Relaxed structures: InAs/In0.8125Ga0.1875As0.8125P0.1875 on InAs(001)

Each layer is strained to the substrate's lattice, and an alloy is one quasirandom cell.

Bulk In0.8125Ga0.1875As0.8125P0.1875, strained in its (001) plane (13 As, 3 Ga, 13 In and 3 P atoms), relaxed in r2SCAN+rVV10:
32
Lattice="8.6069 0 0 0 8.6069 0 0 0 11.6692" pbc="T T T"
In 4.277 4.361 0.738
In 4.312 8.546 0.692
In 8.593 8.539 0.706
In 0.024 4.368 0.751
P 2.158 4.323 2.179
As 2.156 8.596 2.182
As 6.445 4.415 2.255
As 6.444 8.491 2.262
In 2.155 2.199 3.624
In 2.197 6.418 3.641
In 6.451 2.159 3.669
Ga 6.403 6.44 3.681
P 4.393 6.441 5.017
As 8.518 6.443 5.006
As 0.015 2.169 5.166
As 4.288 2.166 5.171
In 4.318 8.509 6.543
In 0.027 4.371 6.62
In 4.284 4.404 6.588
In 8.598 8.547 6.576
P 2.162 4.424 8.065
As 6.451 4.404 8.093
As 2.162 8.493 8.068
As 6.449 8.503 8.101
In 2.157 2.198 9.437
Ga 2.153 6.409 9.423
In 6.452 2.159 9.49
Ga 6.456 6.442 9.48
As 0.016 6.437 10.772
As 4.289 6.437 10.771
As 0.007 2.164 10.972
As 4.297 2.164 10.967

A superlattice of the two layers (43 As, 4 Ga, 44 In and 5 P atoms), relaxed in r2SCAN:
96
Lattice="8.6069 0 0 0 8.6069 0 0 0 35.7672" pbc="T T T"
In 4.331 4.358 0.739
In 4.32 8.551 0.725
In 8.586 4.326 0.772
In 8.597 8.583 0.757
As 2.164 8.58 2.249
As 2.164 4.33 2.25
As 6.449 4.311 2.299
As 6.449 8.599 2.279
In 6.447 2.148 3.793
In 2.163 2.152 3.753
In 2.155 6.455 3.803
In 6.455 6.46 3.812
As 0.011 2.151 5.291
As 4.294 2.151 5.308
As 0.004 6.457 5.321
As 4.302 6.457 5.326
In 0.004 0.007 6.83
In 4.3 0.004 6.837
In 0.003 4.297 6.828
In 4.3 4.3 6.835
As 2.15 0.002 8.356
As 6.457 0.003 8.351
As 2.15 4.303 8.356
As 6.457 4.302 8.35
In 2.151 2.152 9.875
In 6.455 2.152 9.873
In 2.15 6.457 9.875
In 6.455 6.456 9.872
As 4.303 2.151 11.392
As 8.605 2.151 11.391
As -0.001 6.457 11.397
As 4.302 6.457 11.398
In 4.303 0.005 12.919
In 8.604 0.004 12.917
In 0.002 4.301 12.91
In 4.298 4.3 12.913
As 2.148 0.015 14.439
As 6.455 0.008 14.443
As 2.148 4.29 14.439
As 6.455 4.297 14.422
In 6.454 6.446 15.937
In 2.149 6.457 15.933
In 2.144 2.151 15.989
In 6.46 2.163 15.964
As 4.299 6.447 17.447
As 4.317 2.161 17.487
As 8.59 2.161 17.514
As 0 6.447 17.452
In 0.018 4.333 19.02
In 4.28 4.32 19
In 4.327 8.591 18.969
In 8.576 8.579 18.99
As 2.157 0.01 20.442
P 2.159 4.303 20.439
As 6.442 4.398 20.527
As 6.441 8.509 20.554
In 2.154 2.199 21.908
In 2.198 6.418 21.884
Ga 6.401 6.437 21.943
In 6.45 2.164 21.964
P 4.388 6.439 23.276
As 8.522 6.441 23.262
As 0.017 2.17 23.448
As 4.284 2.168 23.453
In 4.316 8.504 24.81
In 8.599 8.541 24.843
In 0.03 4.377 24.89
In 4.282 4.409 24.857
P 2.163 4.426 26.333
As 2.162 8.492 26.335
As 6.451 4.405 26.358
As 6.449 8.5 26.365
In 2.157 2.199 27.705
Ga 2.154 6.408 27.687
Ga 6.456 6.44 27.743
In 6.452 2.158 27.758
As 0.016 6.435 29.03
As 4.289 6.435 29.03
As 0.008 2.165 29.242
As 4.296 2.166 29.238
In 4.308 8.538 30.622
In 8.597 8.53 30.635
In 0.024 4.376 30.687
In 4.277 4.368 30.675
P 2.157 4.339 32.117
As 2.156 8.576 32.119
As 6.446 4.43 32.192
As 6.445 8.473 32.179
In 2.153 2.197 33.527
In 6.454 2.147 33.555
In 2.203 6.415 33.616
Ga 6.4 6.449 33.638
P 4.404 6.447 34.995
As 8.511 6.448 34.983
As 0.007 2.157 35.051
As 4.297 2.157 35.05
